Relaxed point defects in SbAs3Te6 (P21/m)

Each is one defect in a periodic cell, named by the atoms that it adds and removes. Nearby atoms may have rearranged, and its site needn't be the most stable one. Unless it was free, the lattice is the bulk crystal's, which may come from another functional.

One interstitial H atom (As18HSb6Te36, charge +1), loosely relaxed in HSE06:
61
Lattice="12.1358 0 -0.0988 0 12.2386 0 -3.7099 0 12.6733" pbc="T T T"
Te 10.458 3.054 0.196
Te 10.42 7.147 0.191
Te 10.452 11.228 0.173
As 7.428 3.244 0.486
As 7.463 11.231 0.53
As 7.476 7.212 0.704
Te 4.797 3.149 1.201
Te 4.808 11.286 1.219
Te 4.79 7.205 1.254
As 10.601 1.033 1.925
As 10.498 5.129 1.97
As 10.519 9.196 1.958
Te 7.973 5.089 2.627
Te 8.008 9.137 2.671
Te 8.085 1.111 2.76
H 8.221 11.744 3.311
Te 2.055 1.026 3.691
Te 2.049 5.113 3.688
Te 2.062 9.159 3.681
As 3.702 7.131 4.644
Te -1.296 3.026 4.677
As 3.708 3.05 4.667
Te -1.334 7.095 4.652
Te -1.265 11.167 4.667
As 3.726 11.225 4.684
Te 5.71 1.046 5.608
Te 5.796 5.116 5.594
Te 5.773 9.225 5.6
Sb 0.308 0.991 5.93
Sb 0.267 5.074 5.904
Sb 0.296 9.127 5.902
Sb 8.146 7.214 6.729
Sb 8.153 3.124 6.757
Sb 8.143 11.293 6.792
Te 2.652 3.07 7.035
Te 2.7 7.14 7.038
Te 2.638 11.208 7.036
As 4.703 1.054 8.001
As 4.734 5.133 7.955
Te 9.717 5.176 7.997
As 4.704 9.191 7.958
Te 9.728 9.254 8.01
Te -2.379 1.1 8.122
Te 6.362 3.068 8.968
Te 6.368 7.168 8.952
Te 6.344 11.256 8.981
Te 0.346 3.129 9.953
Te 0.357 7.211 9.958
Te 0.354 11.271 9.963
As -2.144 3.072 10.705
As -2.138 7.178 10.715
As -2.14 11.248 10.707
Te 3.565 0.995 11.334
Te 3.548 5.137 11.318
Te 3.572 9.21 11.399
As 0.864 1.038 11.935
As 0.805 5.144 11.94
As 0.829 9.201 11.976
Te -1.993 1.049 12.484
Te -1.992 5.136 12.485
Te -2.001 9.216 12.493

One interstitial H atom (As18HSb6Te36, atomic moments summing to 0.6 μB), relaxed in HSE06:
61
Lattice="12.1358 0 -0.0988 0 12.2386 0 -3.7099 0 12.6733" pbc="T T T"
Te 10.485 3.033 0.134
Te 10.479 7.107 0.129
Te 10.505 11.187 0.121
As 7.573 11.214 0.523
As 7.565 3.057 0.58
As 7.558 7.132 0.571
Te 4.872 3.052 1.145
Te 4.867 7.15 1.146
Te 4.889 11.225 1.064
As 10.54 0.993 1.903
As 10.546 5.081 1.906
As 10.543 9.163 1.903
Te 8.019 0.956 2.559
Te 8.027 5.034 2.583
Te 8.026 9.143 2.568
H 4.513 11.168 3.342
Te 2.095 0.911 3.678
Te 2.049 5.051 3.652
Te 2.098 9.174 3.682
Te -1.289 2.94 4.62
As 3.71 2.989 4.628
Te -1.291 7.071 4.619
As 3.701 7.074 4.639
Te -1.311 11.125 4.636
As 3.784 11.153 4.734
Te 5.695 0.954 5.571
Te 5.759 5.068 5.562
Te 5.689 9.181 5.589
Sb 0.313 0.914 5.887
Sb 0.256 5.012 5.859
Sb 0.32 9.118 5.892
Sb 8.142 3.056 6.727
Sb 8.148 7.156 6.709
Sb 8.117 11.224 6.754
Te 2.642 3 6.989
Te 2.646 7.085 7.005
Te 2.517 11.161 7.404
Te 9.723 5.114 7.944
As 4.612 0.96 7.952
Te 9.72 1.028 7.995
As 4.762 5.089 7.959
As 4.59 9.209 7.964
Te 9.709 9.196 7.996
Te 6.352 3.023 8.925
Te 6.363 7.113 8.915
Te 6.301 11.196 8.953
Te 0.322 11.218 9.849
Te 0.374 3.081 9.868
Te 0.354 7.122 9.864
As -2.096 3.031 10.69
As -2.111 7.103 10.701
As -2.153 11.186 10.741
Te 3.644 0.983 11.254
Te 3.631 5.048 11.295
Te 3.633 9.097 11.272
As 0.957 1.005 11.821
As 0.942 9.096 11.839
As 0.945 5.051 11.894
Te -1.927 1.013 12.473
Te -1.946 5.066 12.467
Te -1.94 9.134 12.481

One interstitial H atom (As18HSb6Te36, charge -1), loosely relaxed in HSE06:
61
Lattice="12.1358 0 -0.0988 0 12.2386 0 -3.7099 0 12.6733" pbc="T T T"
Te 10.481 7.117 0.138
Te 10.519 11.193 0.124
Te 10.496 3.036 0.153
As 7.574 11.225 0.466
As 7.552 3.047 0.58
As 7.546 7.172 0.561
Te 4.892 11.243 0.947
Te 4.865 3.046 1.115
Te 4.858 7.187 1.123
As 10.523 0.994 1.923
As 10.519 5.094 1.911
As 10.534 9.182 1.915
Te 7.997 0.984 2.556
Te 8.002 5.06 2.58
Te 8.009 9.147 2.551
H 4.568 11.074 3.355
Te 2.118 0.9 3.648
Te 2.074 5.035 3.649
Te 2.108 9.155 3.663
Te -1.269 2.92 4.639
As 3.734 2.964 4.648
Te -1.27 7.089 4.637
As 3.717 7.056 4.642
Te -1.33 11.125 4.611
As 3.834 11.113 4.716
Te 5.686 0.923 5.57
Te 5.748 5.052 5.598
Te 5.706 9.168 5.589
Sb 0.352 0.902 5.849
Sb 0.295 5.004 5.863
Sb 0.344 9.115 5.862
Sb 8.162 7.147 6.741
Sb 8.132 3.066 6.795
Sb 8.115 11.229 6.76
Te 2.609 2.963 6.988
Te 2.621 7.102 6.987
Te 2.61 11.154 7.595
As 4.509 0.814 7.923
Te 9.715 1.025 8.025
Te -2.338 5.118 8.027
As 4.848 5.072 8.042
Te 9.711 9.202 8.001
As 4.565 9.261 7.956
Te 6.404 3.075 8.989
Te 6.426 7.07 8.951
Te 6.305 11.182 8.964
Te 0.363 3.131 9.826
Te 0.368 7.109 9.827
Te 0.154 11.224 9.823
As -2.095 3.054 10.682
As -2.093 7.11 10.675
As -2.252 11.217 10.81
Te 3.622 0.998 11.241
Te 3.626 5.056 11.281
Te 3.619 9.121 11.258
As 0.911 0.989 11.767
As 0.9 9.123 11.803
As 0.953 5.062 11.854
Te -1.937 1.061 12.504
Te -1.948 5.088 12.451
Te -1.941 9.119 12.496
